Relaxed structures from a DFT study of Au on Si's site at the 30° Shockley partial in Si (Fd-3m)

They can include metastable forms and reference structures, such as a clean host or a free molecule. Learned potentials proposed many of the starting structures, and made any amorphous part.

The defect in the perfect supercell (AuSi575, charge -2, net moment 1 μB), relaxed in r2SCAN:
576
Lattice="20.0042 -18.8602 0 20.0042 18.8602 0 0 0 15.3993" pbc="T T T"
Si 22.222 -15.721 0
Si 22.225 -13.362 0.003
Si 17.78 -12.575 0
Si 24.447 -12.575 0.004
Si 17.782 -10.217 0.001
Si 24.451 -10.217 0.007
Si 13.336 -9.43 -0.001
Si 20.005 -9.431 0.003
Si 26.669 -9.428 0.006
Si 13.336 -7.073 0
Si 20.003 -7.074 0.004
Si 26.628 -7.07 0.035
Si 8.891 -6.285 -0.001
Si 15.559 -6.287 0.002
Si 22.224 -6.288 0.006
Si 28.832 -6.299 0.025
Si 8.89 -3.927 -0.001
Si 15.559 -3.929 0.002
Si 22.228 -3.93 0.003
Si 11.113 -3.141 0.001
Si 17.783 -3.145 0.003
Si 24.452 -3.146 0.002
Si 4.443 -0.786 -0.001
Si 11.114 -0.783 0.002
Si 17.783 -0.788 0.003
Si 24.452 -0.788 0.001
Si 31.108 -0.793 -0.001
Si 6.666 0.001 0.001
Si 13.336 0.004 0.003
Si 20.006 -0.001 0.002
Si 6.667 2.358 0.002
Si 13.336 2.362 0.004
Si 20.005 2.357 0.001
Si 8.89 3.146 0.004
Si 15.561 3.144 0.003
Si 22.228 3.143 0
Si 8.892 5.502 0.004
Si 15.559 5.499 0.004
Si 22.227 5.501 -0.001
Si 11.113 6.297 0.008
Si 17.782 6.288 0.002
Si 17.779 8.646 -0.001
Si 11.119 8.652 0.002
Si 13.361 9.389 0.045
Si 20.002 9.43 -0.001
Si 18.888 -15.722 1.923
Si 18.891 -13.364 1.925
Si 25.563 -13.358 1.929
Si 14.446 -12.575 1.923
Si 21.113 -12.576 1.927
Si 14.447 -10.217 1.924
Si 21.114 -10.218 1.929
Si 27.787 -10.212 1.93
Si 10.002 -9.429 1.923
Si 16.67 -9.431 1.926
Si 23.335 -9.431 1.932
Si 10.004 -7.072 1.922
Si 16.669 -7.073 1.927
Si 23.314 -7.073 1.945
Si 30.006 -7.069 1.922
Si 12.225 -6.285 1.924
Si 18.892 -6.289 1.929
Si 25.527 -6.289 1.95
Si 32.248 -6.326 1.883
Si 32.22 -3.96 1.875
Si 5.555 -3.927 1.922
Si 12.225 -3.928 1.925
Si 18.894 -3.932 1.928
Si 25.561 -3.93 1.929
Si 34.44 -3.162 1.901
Si 7.778 -3.142 1.924
Si 14.447 -3.142 1.927
Si 21.116 -3.145 1.928
Si 27.789 -3.147 1.917
Si 1.107 -0.789 1.92
Si 7.779 -0.785 1.925
Si 14.447 -0.784 1.927
Si 21.117 -0.788 1.927
Si 27.784 -0.788 1.925
Si 34.444 -0.801 1.91
Si 3.33 -0.001 1.923
Si 10.002 0.002 1.928
Si 16.672 -0.001 1.927
Si 23.34 -0.002 1.926
Si 30.005 0.008 1.918
Si 36.666 -0.01 1.916
Si 36.67 2.349 1.92
Si 3.333 2.357 1.925
Si 10.002 2.358 1.929
Si 16.671 2.356 1.929
Si 23.339 2.356 1.925
Si 30.002 2.362 1.925
Si 5.555 3.145 1.927
Si 12.225 3.146 1.931
Si 18.893 3.143 1.927
Si 25.562 3.143 1.923
Si 32.227 3.14 1.918
Si 12.226 5.502 1.931
Si 18.892 5.501 1.926
Si 25.561 5.5 1.923
Si 32.228 5.498 1.922
Si 7.781 6.29 1.929
Si 14.461 6.257 1.949
Si 21.115 6.287 1.924
Si 27.783 6.289 1.922
Si 21.115 8.645 1.923
Si 27.784 8.646 1.922
Si 10.006 9.433 1.929
Si 16.669 9.427 1.928
Si 23.338 9.431 1.923
Si 16.675 11.788 1.91
Si 23.34 11.789 1.921
Si 18.897 12.567 1.927
Si 25.561 12.576 1.922
Si 18.881 14.925 1.911
Si 21.104 15.713 1.918
Si 14.46 8.6 1.951
Si 20.002 -16.506 3.847
Si 22.225 -15.718 3.85
Si 15.557 -13.364 3.848
Si 17.779 -12.577 3.85
Si 11.113 -10.216 3.848
Si 13.335 -9.43 3.849
Si 13.334 -7.072 3.85
Si 8.894 -6.285 3.847
Si 8.891 -3.927 3.849
Si 28.898 -3.934 3.845
Si 35.553 -3.937 3.832
Si 31.127 -3.162 3.815
Si 4.442 -3.142 3.847
Si 4.444 -0.785 3.848
Si 31.115 -0.799 3.834
Si 37.78 -0.792 3.842
Si 26.674 -0.002 3.849
Si 33.338 -0.01 3.837
Si 33.337 2.349 3.843
Si 26.672 2.357 3.849
Si 22.227 3.143 3.849
Si 28.893 3.149 3.847
Si 35.56 3.138 3.845
Si 22.227 5.5 3.848
Si 28.892 5.505 3.849
Si 24.45 6.287 3.847
Si 31.117 6.287 3.846
Si 17.782 8.644 3.85
Si 24.451 8.645 3.847
Si 26.672 9.435 3.845
Si 13.323 11.789 3.839
Si 20.012 11.788 3.848
Si 26.677 11.792 3.844
Si 15.553 12.564 3.834
Si 22.233 12.573 3.849
Si 22.223 14.931 3.843
Si 17.773 15.709 3.839
Si 19.999 18.856 3.845
Si 22.228 -13.36 3.852
Si 24.45 -12.572 3.854
Si 17.78 -10.219 3.852
Si 24.452 -10.214 3.856
Si 20.002 -9.432 3.854
Si 26.676 -9.428 3.857
Si 19.994 -7.074 3.86
Si 26.674 -7.07 3.857
Si 15.556 -6.286 3.851
Si 22.212 -6.288 3.866
Si 28.903 -6.293 3.856
Si 15.558 -3.929 3.852
Si 22.227 -3.93 3.854
Si 11.113 -3.141 3.851
Si 17.782 -3.146 3.852
Si 24.451 -3.144 3.853
Si 11.114 -0.784 3.852
Si 17.783 -0.79 3.851
Si 24.45 -0.787 3.852
Si 6.667 0.002 3.85
Si 13.336 0.002 3.854
Si 20.005 -0.002 3.851
Si 6.669 2.36 3.852
Si 13.337 2.358 3.856
Si 20.005 2.356 3.851
Si 8.892 3.147 3.854
Si 15.566 3.129 3.863
Si 8.893 5.505 3.855
Si 15.566 5.479 3.868
Si 11.117 6.292 3.857
Si 17.783 6.285 3.853
Si 11.115 8.65 3.857
Si 13.342 9.429 3.855
Si 20.006 9.43 3.85
Si 18.89 -15.719 5.773
Si 18.893 -13.361 5.775
Si 25.564 -13.355 5.779
Si 14.445 -12.576 5.772
Si 21.116 -12.574 5.777
Si 14.446 -10.218 5.774
Si 21.117 -10.216 5.778
Si 27.789 -10.209 5.784
Si 10.002 -9.428 5.772
Si 16.668 -9.432 5.776
Si 23.341 -9.43 5.781
Si 10.002 -7.071 5.773
Si 16.662 -7.074 5.778
Si 23.342 -7.071 5.783
Si 30.01 -7.066 5.792
Si 12.224 -6.285 5.775
Si 18.881 -6.288 5.78
Si 25.569 -6.289 5.787
Si 32.239 -6.294 5.775
Si 5.557 -3.926 5.771
Si 12.224 -3.928 5.776
Si 18.892 -3.931 5.778
Si 25.566 -3.93 5.777
Si 32.224 -3.935 5.758
Si 34.449 -3.152 5.763
Si 7.779 -3.14 5.774
Si 14.447 -3.142 5.777
Si 21.114 -3.144 5.778
Si 27.791 -3.149 5.775
Si 1.109 -0.787 5.771
Si 7.78 -0.783 5.775
Si 14.447 -0.785 5.779
Si 21.115 -0.787 5.777
Si 27.785 -0.791 5.773
Si 34.447 -0.793 5.766
Si 3.332 0.001 5.773
Si 10.003 0.004 5.777
Si 16.674 -0.01 5.78
Si 23.337 0 5.775
Si 30.01 -0.008 5.763
Si 36.67 -0.006 5.768
Si 16.676 2.342 5.782
Si 3.335 2.359 5.775
Si 10.004 2.362 5.779
Si 23.337 2.358 5.774
Si 30.005 2.353 5.767
Si 36.672 2.353 5.771
Si 5.557 3.147 5.777
Si 12.227 3.149 5.781
Si 18.895 3.14 5.777
Si 25.56 3.144 5.773
Si 32.228 3.14 5.768
Si 12.226 5.507 5.784
Si 18.895 5.498 5.776
Si 25.56 5.502 5.772
Si 32.227 5.498 5.771
Si 7.783 6.292 5.781
Si 14.451 6.288 5.782
Si 21.118 6.286 5.774
Si 27.78 6.298 5.769
Si 14.444 8.648 5.785
Si 21.119 8.644 5.773
Si 27.782 8.652 5.771
Si 10.009 9.435 5.787
Si 16.67 9.431 5.775
Si 23.342 9.431 5.772
Si 16.666 11.79 5.764
Si 23.354 11.789 5.767
Si 18.893 12.571 5.768
Si 25.572 12.576 5.77
Si 18.889 14.929 5.766
Si 21.112 15.715 5.769
Si 20.004 -16.503 7.698
Si 22.227 -15.715 7.7
Si 15.558 -13.362 7.697
Si 22.23 -13.358 7.702
Si 17.78 -12.575 7.699
Si 24.453 -12.57 7.705
Si 11.113 -10.215 7.697
Si 17.781 -10.217 7.7
Si 24.456 -10.211 7.707
Si 13.335 -9.43 7.699
Si 20.004 -9.431 7.703
Si 26.68 -9.425 7.712
Si 13.334 -7.072 7.701
Si 19.999 -7.074 7.7
Si 26.684 -7.066 7.715
Si 8.893 -6.284 7.699
Si 15.554 -6.287 7.703
Si 22.22 -6.288 7.702
Si 28.916 -6.289 7.735
Si 8.89 -3.927 7.699
Si 15.558 -3.929 7.702
Si 22.228 -3.93 7.701
Si 28.9 -3.931 7.705
Si 35.559 -3.932 7.693
Si 4.445 -3.14 7.697
Si 11.113 -3.14 7.701
Si 17.782 -3.147 7.704
Si 24.451 -3.145 7.701
Si 31.126 -3.149 7.694
Si 4.447 -0.783 7.698
Si 11.114 -0.783 7.702
Si 17.784 -0.792 7.705
Si 24.45 -0.787 7.698
Si 31.115 -0.789 7.692
Si 37.783 -0.789 7.695
Si -0.003 -0.001 7.696
Si 6.669 0.004 7.7
Si 13.336 0.005 7.704
Si 20.005 -0.001 7.702
Si 26.673 -0.002 7.698
Si 33.339 -0.004 7.693
Si 6.671 2.362 7.702
Si 13.336 2.363 7.707
Si 20.006 2.356 7.702
Si 26.672 2.357 7.696
Si 33.338 2.354 7.694
Si 15.563 3.139 7.7
Si 22.228 3.143 7.7
Si 35.561 3.14 7.696
Si 8.893 3.151 7.705
Si 28.89 3.157 7.684
Si 8.895 5.509 7.708
Si 15.562 5.494 7.702
Si 22.228 5.501 7.7
Si 28.89 5.511 7.689
Si 11.118 6.298 7.71
Si 17.784 6.286 7.699
Si 24.45 6.288 7.698
Si 31.116 6.288 7.695
Si 17.783 8.644 7.699
Si 24.451 8.646 7.698
Si 11.118 8.657 7.718
Si 13.344 9.439 7.715
Si 20.007 9.43 7.696
Si 26.673 9.434 7.698
Si 13.331 11.799 7.71
Si 20.028 11.789 7.682
Si 26.675 11.791 7.699
Si 15.562 12.569 7.695
Si 22.244 12.574 7.687
Si 22.228 14.932 7.694
Si 17.778 15.713 7.693
Si 18.891 -15.718 9.623
Si 18.893 -13.36 9.624
Si 25.568 -13.353 9.63
Si 14.447 -12.573 9.622
Si 21.116 -12.573 9.626
Si 14.448 -10.216 9.624
Si 21.118 -10.215 9.627
Si 27.796 -10.203 9.639
Si 10.002 -9.429 9.623
Si 16.67 -9.43 9.626
Si 23.34 -9.429 9.631
Si 30.02 -9.413 9.649
Si 10.002 -7.072 9.624
Si 16.669 -7.073 9.626
Si 23.332 -7.071 9.624
Si 12.224 -6.286 9.626
Si 18.892 -6.289 9.628
Si 25.552 -6.288 9.631
Si 5.556 -3.926 9.623
Si 12.224 -3.928 9.626
Si 18.895 -3.932 9.628
Si 25.563 -3.93 9.625
Si 32.225 -3.931 9.627
Si 7.779 -3.14 9.624
Si 14.447 -3.142 9.627
Si 21.117 -3.145 9.627
Si 27.789 -3.148 9.633
Si 34.45 -3.148 9.62
Si 1.113 -0.785 9.621
Si 7.78 -0.782 9.626
Si 14.447 -0.784 9.628
Si 21.117 -0.787 9.626
Si 27.784 -0.787 9.621
Si 34.449 -0.79 9.62
Si 3.334 0.003 9.623
Si 10.002 0.005 9.627
Si 16.672 -0.001 9.628
Si 23.34 -0.002 9.625
Si 29.996 0.032 9.6
Si 36.671 -0.003 9.62
Si 3.337 2.361 9.625
Si 10.004 2.363 9.63
Si 16.671 2.356 9.628
Si 23.339 2.356 9.624
Si 29.997 2.379 9.605
Si 36.673 2.355 9.621
Si 5.559 3.149 9.627
Si 18.894 3.144 9.626
Si 25.562 3.143 9.623
Si 32.227 3.145 9.618
Si 12.225 3.156 9.632
Si 12.226 5.515 9.639
Si 18.893 5.501 9.626
Si 25.561 5.501 9.623
Si 32.229 5.501 9.62
Si 7.786 6.298 9.634
Si 14.456 6.286 9.623
Si 21.116 6.288 9.624
Si 27.783 6.289 9.62
Si 14.449 8.641 9.64
Si 21.116 8.646 9.623
Si 27.784 8.646 9.622
Si 16.673 9.433 9.621
Si 23.339 9.431 9.622
Si 16.716 11.791 9.598
Si 23.34 11.79 9.621
Si 18.926 12.572 9.6
Si 25.562 12.576 9.623
Si 18.893 14.931 9.618
Si 21.114 15.718 9.619
Si 30.032 -7.054 9.675
Si 32.272 -6.292 9.666
Si 20.005 -16.502 11.548
Si 22.226 -15.715 11.549
Si 15.56 -13.359 11.547
Si 17.782 -12.573 11.549
Si 11.113 -10.217 11.548
Si 13.336 -9.43 11.549
Si 8.891 -6.285 11.549
Si 8.89 -3.927 11.549
Si 35.559 -3.937 11.547
Si 4.442 -3.141 11.547
Si 31.109 -3.082 11.525
Si 4.445 -0.783 11.549
Si 24.452 -0.788 11.55
Si 37.785 -0.787 11.545
Si 31.1 -0.746 11.514
Si -0.003 0 11.546
Si 26.675 -0.002 11.549
Si 33.337 0.001 11.544
Si 26.673 2.356 11.547
Si 33.341 2.356 11.542
Si 22.228 3.143 11.549
Si 28.895 3.146 11.544
Si 35.562 3.145 11.546
Si 22.227 5.501 11.549
Si 28.894 5.502 11.546
Si 24.45 6.287 11.548
Si 31.117 6.286 11.546
Si 17.78 8.647 11.55
Si 24.45 8.645 11.547
Si 20.003 9.431 11.547
Si 26.672 9.432 11.547
Si 20.006 11.789 11.545
Si 26.673 11.79 11.547
Si 15.608 12.564 11.505
Si 22.227 12.573 11.546
Si 22.224 14.931 11.546
Si 17.772 15.715 11.542
Si 22.23 -13.357 11.551
Si 24.451 -12.57 11.554
Si 17.783 -10.216 11.55
Si 24.458 -10.211 11.556
Si 20.006 -9.431 11.553
Si 26.679 -9.421 11.565
Si 13.336 -7.073 11.55
Si 20.004 -7.073 11.553
Si 26.674 -7.061 11.55
Si 15.558 -6.287 11.551
Si 22.225 -6.288 11.554
Si 28.899 -6.294 11.606
Si 15.559 -3.929 11.552
Si 22.229 -3.93 11.552
Si 28.907 -3.932 11.552
Si 11.113 -3.141 11.551
Si 17.783 -3.145 11.552
Si 24.453 -3.146 11.552
Si 11.114 -0.783 11.552
Si 17.783 -0.788 11.552
Si 6.668 0.005 11.55
Si 13.336 0.004 11.553
Si 20.006 -0.001 11.551
Si 6.671 2.363 11.552
Si 13.336 2.362 11.555
Si 20.005 2.357 11.551
Si 15.561 3.145 11.553
Si 8.894 3.156 11.554
Si 8.9 5.515 11.56
Si 15.559 5.501 11.553
Si 11.12 6.324 11.564
Si 17.782 6.289 11.55
Si 11.13 8.689 11.584
Si 13.361 9.477 11.555
Si 13.417 11.824 11.573
Si 32.194 -3.908 13.395
Si 34.407 -3.142 13.449
Si 18.895 -15.711 13.472
Si 18.897 -13.355 13.474
Si 25.557 -13.367 13.479
Si 14.447 -12.575 13.473
Si 21.118 -12.57 13.476
Si 14.448 -10.217 13.474
Si 21.12 -10.214 13.478
Si 27.789 -10.224 13.486
Si 10.002 -9.429 13.473
Si 16.67 -9.431 13.475
Si 23.342 -9.427 13.48
Si 29.989 -9.388 13.5
Si 10.002 -7.072 13.473
Si 16.67 -7.073 13.476
Si 23.339 -7.069 13.479
Si 12.225 -6.286 13.475
Si 18.892 -6.288 13.477
Si 25.56 -6.289 13.482
Au 32.215 -6.28 13.474
Si 5.555 -3.927 13.472
Si 12.225 -3.928 13.475
Si 18.894 -3.931 13.477
Si 25.565 -3.931 13.477
Si 7.778 -3.141 13.474
Si 14.447 -3.142 13.476
Si 21.117 -3.145 13.477
Si 27.789 -3.147 13.475
Si 1.106 -0.791 13.471
Si 7.78 -0.783 13.475
Si 14.448 -0.784 13.477
Si 21.117 -0.787 13.476
Si 27.786 -0.789 13.473
Si 34.461 -0.79 13.463
Si 3.328 -0.003 13.473
Si 10.002 0.005 13.476
Si 16.672 -0.001 13.477
Si 23.341 -0.002 13.475
Si 30.008 0.002 13.467
Si 36.674 0.01 13.467
Si 3.33 2.352 13.475
Si 10.003 2.363 13.478
Si 16.671 2.356 13.477
Si 23.339 2.356 13.474
Si 30.003 2.356 13.47
Si 36.68 2.363 13.47
Si 5.55 3.139 13.477
Si 18.894 3.144 13.476
Si 25.562 3.143 13.473
Si 32.228 3.14 13.469
Si 12.225 3.153 13.479
Si 12.226 5.511 13.481
Si 18.892 5.501 13.475
Si 25.561 5.501 13.473
Si 32.228 5.498 13.471
Si 7.769 6.283 13.482
Si 14.451 6.295 13.477
Si 21.115 6.287 13.474
Si 27.783 6.289 13.471
Si 14.442 8.65 13.482
Si 21.115 8.646 13.473
Si 27.783 8.646 13.472
Si 16.667 9.432 13.474
Si 23.338 9.431 13.472
Si 16.664 11.79 13.467
Si 23.34 11.789 13.472
Si 18.886 12.567 13.471
Si 25.561 12.575 13.472
Si 18.883 14.926 13.467
Si 21.106 15.712 13.47
Si 29.971 -7.046 13.554
Si 31.126 -3.148 15.342
Si 20 -16.509 15.397
Si 15.558 -13.363 15.397
Si 11.114 -10.217 15.397
Si 35.527 -3.959 15.365
Si 28.901 -3.94 15.397
Si 4.441 -3.143 15.397
Si 37.775 -0.799 15.39
Si 26.675 -0.002 15.398
Si 33.334 -0.01 15.384
Si 33.338 2.348 15.393
Si 26.673 2.356 15.398
Si 28.895 3.145 15.395
Si 35.56 3.14 15.394
Si 28.894 5.502 15.396
Si 24.45 6.287 15.398
Si 31.118 6.286 15.396
Si 24.449 8.645 15.397
Si 26.672 9.432 15.397
Si 13.33 11.702 15.375
Si 20.005 11.788 15.395
Si 26.673 11.79 15.397
Si 15.524 12.535 15.395
Si 22.226 12.572 15.396
Si 22.223 14.93 15.395
Si 17.749 15.698 15.386
Si 19.994 18.852 15.395
